Relaxed crystal structures

NdMnSi (P4/nmm), relaxed in r2SCAN:
{"group": "P4/nmm", "origin": 2, "cell": {"a": 4.127, "c": 7.394}, "sites": [["Nd", "2c", 0.25, 0.25, 0.3471], ["Mn", "2a", 0.75, 0.25, 0], ["Si", "2c", 0.25, 0.25, 0.7912]]}

VMn2B3 (C2/c), relaxed in r2SCAN:
{"group": "I2/a", "cell": {"a": 6.705, "b": 7.85, "c": 4.188, "beta": 109.43}, "sites": [["V", "4e", 0.25, 0.1466, 0], ["Mn", "8f", 0.5793, 0.1456, 0.6648], ["B", "4e", 0.25, 0.4405, 0], ["B", "8f", 0.5852, 0.4328, 0.6659]]}

MgMnN2 (I-42d), relaxed in r2SCAN:
{"group": "I-42d", "cell": {"a": 4.587, "c": 8.771}, "sites": [["Mg", "4a", 0, 0, 0], ["Mn", "4b", 0, 0, 0.5], ["N", "8d", 0.294, 0.25, 0.125]]}

MnGa2N3 (Cmc21), relaxed in r2SCAN:
{"group": "Cmc2_1", "cell": {"a": 9.764, "b": 5.533, "c": 5.142}, "sites": [["Ga", "8b", 0.1687, 0.3377, 0], ["Mn", "4a", 0, 0.1579, 0.4995], ["N", "8b", 0.17, 0.3311, 0.3779], ["N", "4a", 0, 0.1783, 0.8731]]}

MnCo2H3 (Pnma), relaxed in r2SCAN:
{"group": "Pnma", "cell": {"a": 5.3, "b": 3.795, "c": 7.995}, "sites": [["Mn", "4c", 0.1363, 0.25, 0.089], ["Co", "4c", 0.1268, 0.25, 0.4198], ["Co", "4c", 0.118, 0.25, 0.7474], ["H", "4c", 0.3826, 0.25, 0.2511], ["H", "4c", 0.3654, 0.25, 0.587], ["H", "4c", 0.3885, 0.25, 0.9134]]}

MnCo2H3 (Cmmm), relaxed in r2SCAN:
{"group": "Cmmm", "cell": {"a": 11.467, "b": 3.774, "c": 3.705}, "sites": [["Mn", "4g", 0.3387, 0, 0], ["Co", "4h", 0.1634, 0, 0.5], ["Co", "2c", 0.5, 0, 0.5], ["Co", "2a", 0, 0, 0], ["H", "2b", 0.5, 0, 0], ["H", "4g", 0.1643, 0, 0], ["H", "4h", 0.3439, 0, 0.5], ["H", "2d", 0, 0, 0.5]]}

MnCo2H3 (I41/amd), relaxed in r2SCAN:
{"group": "I4_1/amd", "origin": 1, "cell": {"a": 3.743, "c": 22.878}, "sites": [["Mn", "8e", 0, 0, 0.0805], ["Co", "8e", 0, 0, 0.2497], ["Co", "8e", 0, 0, 0.4183], ["H", "4a", 0, 0, 0], ["H", "8e", 0, 0, 0.1685], ["H", "8e", 0, 0, 0.3296], ["H", "4b", 0, 0, 0.5]]}

MnRh2H3 (Cmmm), relaxed in r2SCAN:
{"group": "Cmmm", "cell": {"a": 12.369, "b": 4.006, "c": 3.943}, "sites": [["Mn", "4g", 0.3352, 0, 0], ["Rh", "4h", 0.1668, 0, 0.5], ["Rh", "2c", 0.5, 0, 0.5], ["Rh", "2a", 0, 0, 0], ["H", "2b", 0.5, 0, 0], ["H", "4g", 0.1483, 0, 0], ["H", "4h", 0.3095, 0, 0.5], ["H", "2d", 0, 0, 0.5]]}

MnCo2H3 (Pmmm), relaxed in r2SCAN:
{"group": "Pmmm", "cell": {"a": 3.78, "b": 3.711, "c": 11.426}, "sites": [["Mn", "1a", 0, 0, 0], ["Mn", "2q", 0, 0, 0.324], ["Mn", "1d", 0.5, 0, 0.5], ["Co", "1f", 0.5, 0.5, 0], ["Co", "2s", 0.5, 0, 0.1646], ["Co", "2r", 0, 0.5, 0.1637], ["Co", "2t", 0.5, 0.5, 0.3283], ["Co", "1g", 0, 0.5, 0.5], ["H", "1b", 0.5, 0, 0], ["H", "1e", 0, 0.5, 0], ["H", "2q", 0, 0, 0.1624], ["H", "2t", 0.5, 0.5, 0.1619], ["H", "2s", 0.5, 0, 0.3256], ["H", "2r", 0, 0.5, 0.3213], ["H", "1c", 0, 0, 0.5], ["H", "1h", 0.5, 0.5, 0.5]]}

MnFeNiH3 (Cmmm), relaxed in r2SCAN:
{"group": "Cmmm", "cell": {"a": 12.182, "b": 3.743, "c": 3.687}, "sites": [["Mn", "4g", 0.3357, 0, 0], ["Fe", "4h", 0.1618, 0, 0.5], ["Ni", "2c", 0.5, 0, 0.5], ["Ni", "2a", 0, 0, 0], ["H", "2b", 0.5, 0, 0], ["H", "4g", 0.1814, 0, 0], ["H", "4h", 0.3555, 0, 0.5], ["H", "2d", 0, 0, 0.5]]}
